Relaxed surfaces of ScAl3 (Pm-3m)

Miller indices refer to the conventional cell with roughly a = 4.1 Å. A slab's termination, or an adsorbate's site, needn't be the most stable one. Unless it was free, the lattice is the bulk crystal's, which may come from another functional.

A (111) slab (12 Al and 4 Sc atoms), relaxed in RPBE:
16
Lattice="5.8517 0 0 2.9258 5.0677 0 0 0 22.0668" pbc="T T F"
Al 2.926 0.022 7.319
Al 1.482 2.523 7.319
Al 4.37 2.523 7.319
Sc 0 0 7.463
Al 1.483 0.856 9.79
Al 4.369 0.856 9.79
Al 2.926 3.355 9.79
Sc 5.852 3.378 9.884
Sc 2.926 1.689 12.183
Al 5.852 1.712 12.276
Al 4.409 4.212 12.276
Al 7.295 4.212 12.276
Sc 0 0 14.604
Al 4.408 2.545 14.748
Al 7.296 2.545 14.748
Al 5.852 5.046 14.748

A (111) slab with N added as an adsorbate (12 Al, 1 N and 4 Sc atoms), relaxed in RPBE with the first 8 atoms held:
17
Lattice="5.8517 0 0 2.9258 5.0677 0 0 0 22.0668" pbc="T T F"
Al 2.926 0.022 6.069
Al 1.482 2.523 6.069
Al 4.37 2.523 6.069
Sc 0 0 6.213
Al 1.483 0.856 8.54
Al 4.369 0.856 8.54
Al 2.926 3.355 8.54
Sc 5.852 3.378 8.634
Al 5.853 1.662 10.929
Sc 2.927 1.694 10.964
Al 4.393 4.207 11.047
Al 7.314 4.207 11.046
Al 5.854 5.053 13.306
Sc 5.854 0.129 13.461
Al 4.324 2.684 13.725
Al 7.385 2.683 13.719
N 5.855 1.886 14.385

A (111) slab with N added as an adsorbate (12 Al, 1 N and 4 Sc atoms), relaxed in RPBE with the first 8 atoms held:
17
Lattice="5.8517 0 0 2.9258 5.0677 0 0 0 22.0668" pbc="T T F"
Al 2.926 0.022 6.069
Al 1.482 2.523 6.069
Al 4.37 2.523 6.069
Sc 0 0 6.213
Al 1.483 0.856 8.54
Al 4.369 0.856 8.54
Al 2.926 3.355 8.54
Sc 5.852 3.378 8.634
Sc 2.914 1.682 10.969
Al 5.859 1.685 11
Al 4.389 4.232 11
Al 7.305 4.217 10.999
Al 4.46 2.575 13.262
Sc 0.09 0.052 13.449
Al 7.322 2.622 13.726
Al 5.932 5.03 13.726
N 1.593 0.92 14.439
